Relaxed structures: Fm-3m Ag(111) on P-3m1 Sm2O2S(01-11)

12 cells of Ag(111) on 3 of Sm2O2S(01-11), with [3-2-1] along [1-213]; the film is strained by +4.0% and −2.5% in the plane and −0.3% along its normal. The learned potential PET-MAD placed the film on the substrate, for up to three pairs of terminations. DFT then relaxed up to 6 Å on each side of the interface, with the rest of the substrate held and the rest of the film rigid, and the same atoms of each slab alone.

The interface (Ag60O36S18Sm36), relaxed in r2SCAN+rVV10:
150
Lattice="-1.946 7.5179 0 -11.6758 0 0 0 0 40.96" pbc="T T F"
O -11.676 3.267 6.76
O -7.784 3.267 6.76
O -3.892 3.267 6.76
Sm -9.731 2.297 7.301
Sm -5.839 2.297 7.301
Sm -1.947 2.297 7.301
S -9.728 7.441 7.301
S -5.836 7.441 7.301
S -1.944 7.441 7.301
Sm -11.677 5.283 7.691
Sm -7.785 5.283 7.691
Sm -3.893 5.283 7.691
O -9.73 4.319 8.367
O -5.838 4.319 8.367
O -1.946 4.319 8.367
O -9.728 1.729 9.458
O -5.836 1.729 9.458
O -1.944 1.729 9.458
Sm -11.676 0.71 10.107
Sm -7.784 0.71 10.107
Sm -3.892 0.71 10.107
S -11.677 6.01 10.339
S -7.785 6.01 10.339
S -3.893 6.01 10.339
Sm -9.728 3.784 10.507
Sm -5.836 3.784 10.507
Sm -1.944 3.784 10.507
O -11.674 2.792 11.162
O -7.782 2.792 11.162
O -3.89 2.792 11.162
O -11.676 0.251 12.312
O -7.784 0.251 12.312
O -3.892 0.251 12.312
Sm -11.676 6.726 13.046
Sm -7.784 6.726 13.046
Sm -3.892 6.726 13.046
S -9.73 4.533 13.203
S -5.838 4.533 13.203
S -1.946 4.533 13.203
Sm -11.676 2.341 13.36
Sm -7.784 2.341 13.36
Sm -3.892 2.341 13.36
O -9.73 1.298 14.094
O -5.838 1.298 14.094
O -1.946 1.298 14.094
O -11.676 6.258 15.325
O -7.784 6.258 15.325
O -3.892 6.258 15.325
Sm -9.73 5.215 16.059
Sm -5.838 5.215 16.059
Sm -1.946 5.215 16.059
S -11.676 3.022 16.216
S -7.784 3.022 16.216
S -3.892 3.022 16.216
Sm -9.73 0.83 16.373
Sm -5.838 0.83 16.373
Sm -1.946 0.83 16.373
O -9.73 7.305 17.107
O -5.838 7.305 17.107
O -1.946 7.305 17.107
O -9.732 4.754 18.326
O -5.835 4.753 18.326
O -1.946 4.753 18.324
Sm -11.679 3.705 19.046
Sm -7.783 3.709 19.041
Sm -3.888 3.702 19.045
S -9.732 1.511 19.228
S -5.836 1.51 19.23
S -1.945 1.507 19.235
Sm -9.732 6.845 19.388
Sm -5.834 6.844 19.39
Sm -1.948 6.844 19.388
O -11.678 5.807 20.091
O -7.786 5.811 20.087
O -3.888 5.801 20.089
O -11.689 3.196 21.272
O -7.778 3.194 21.26
O -3.879 3.196 21.276
Sm -9.726 2.215 22.03
Sm -5.838 2.211 22.038
Sm -1.944 2.219 22.073
S -11.676 0.021 22.349
S -3.885 0.022 22.345
Sm -11.681 5.304 22.328
Sm -7.779 5.309 22.323
Sm -3.888 5.298 22.325
S -7.791 0.045 22.36
O -9.725 4.309 22.848
O -5.842 4.3 22.873
O -1.942 4.301 22.944
Ag -7.779 1.469 25.042
Ag -9.386 3.977 25.133
Ag -6.44 3.956 25.143
Ag -2.276 6.522 25.11
Ag -10.72 1.494 25.157
Ag -4.841 1.475 25.167
Ag -12.317 3.951 25.217
Ag -5.205 6.518 25.155
Ag -1.95 1.478 25.255
Ag -3.53 3.949 25.251
Ag -11.042 6.518 25.282
Ag -8.122 6.525 25.304
Ag -12.109 2.313 27.532
Ag -9.188 2.303 27.454
Ag -6.291 2.307 27.468
Ag -3.365 2.315 27.546
Ag -10.802 4.81 27.505
Ag -7.887 4.792 27.483
Ag -4.99 4.826 27.498
Ag -2.059 4.845 27.515
Ag -12.466 7.343 27.522
Ag -6.594 7.326 27.535
Ag -3.683 7.302 27.498
Ag -9.537 7.352 27.554
Ag -9.007 0.641 29.839
Ag -6.088 0.641 29.839
Ag -3.169 0.641 29.839
Ag -0.25 0.641 29.839
Ag -10.628 3.147 29.839
Ag -7.709 3.147 29.839
Ag -4.79 3.147 29.839
Ag -1.871 3.147 29.839
Ag -12.25 5.653 29.839
Ag -9.331 5.653 29.839
Ag -6.412 5.653 29.839
Ag -3.493 5.653 29.839
Ag -10.441 1.48 32.163
Ag -7.522 1.48 32.163
Ag -4.603 1.48 32.163
Ag -1.684 1.48 32.163
Ag -12.062 3.986 32.163
Ag -9.143 3.986 32.163
Ag -6.224 3.986 32.163
Ag -3.306 3.986 32.163
Ag -10.765 6.492 32.163
Ag -7.846 6.492 32.163
Ag -4.927 6.492 32.163
Ag -2.008 6.492 32.163
Ag -11.883 2.311 34.506
Ag -8.964 2.311 34.506
Ag -6.045 2.311 34.506
Ag -3.126 2.311 34.506
Ag -10.585 4.817 34.506
Ag -7.666 4.817 34.506
Ag -4.747 4.817 34.506
Ag -1.829 4.817 34.506
Ag -12.207 7.323 34.506
Ag -9.288 7.323 34.506
Ag -6.369 7.323 34.506
Ag -3.45 7.323 34.506

The strained slab of Fm-3m Ag(111) alone (Ag60), relaxed in r2SCAN+rVV10:
60
Lattice="-1.946 7.5179 0 -11.6758 0 0 0 0 22.4" pbc="T T F"
Ag -10.679 1.503 6.532
Ag -7.759 1.505 6.532
Ag -4.839 1.501 6.533
Ag -1.921 1.506 6.53
Ag -12.301 4.012 6.533
Ag -9.384 4.009 6.53
Ag -6.462 4.011 6.53
Ag -3.546 4.011 6.531
Ag -11.008 6.519 6.532
Ag -8.087 6.515 6.529
Ag -5.168 6.521 6.531
Ag -2.253 6.52 6.534
Ag -12.12 2.34 8.876
Ag -9.2 2.338 8.876
Ag -6.28 2.342 8.875
Ag -3.36 2.339 8.875
Ag -10.821 4.844 8.874
Ag -7.903 4.846 8.873
Ag -4.984 4.848 8.874
Ag -2.064 4.845 8.876
Ag -12.445 7.351 8.876
Ag -9.525 7.352 8.876
Ag -6.608 7.353 8.876
Ag -3.688 7.353 8.875
Ag -9.014 0.668 11.204
Ag -6.095 0.668 11.204
Ag -3.176 0.668 11.204
Ag -0.258 0.668 11.204
Ag -10.636 3.174 11.204
Ag -7.717 3.174 11.204
Ag -4.798 3.174 11.204
Ag -1.879 3.174 11.204
Ag -12.258 5.68 11.204
Ag -9.339 5.68 11.204
Ag -6.42 5.68 11.204
Ag -3.501 5.68 11.204
Ag -10.448 1.507 13.528
Ag -7.53 1.507 13.528
Ag -4.611 1.507 13.528
Ag -1.692 1.507 13.528
Ag -12.07 4.013 13.528
Ag -9.151 4.013 13.528
Ag -6.232 4.013 13.528
Ag -3.313 4.013 13.528
Ag -10.773 6.519 13.528
Ag -7.854 6.519 13.528
Ag -4.935 6.519 13.528
Ag -2.016 6.519 13.528
Ag -11.89 2.338 15.871
Ag -8.972 2.338 15.871
Ag -6.053 2.338 15.871
Ag -3.134 2.338 15.871
Ag -10.593 4.844 15.871
Ag -7.674 4.844 15.871
Ag -4.755 4.844 15.871
Ag -1.836 4.844 15.871
Ag -12.215 7.35 15.871
Ag -9.296 7.35 15.871
Ag -6.377 7.35 15.871
Ag -3.458 7.35 15.871
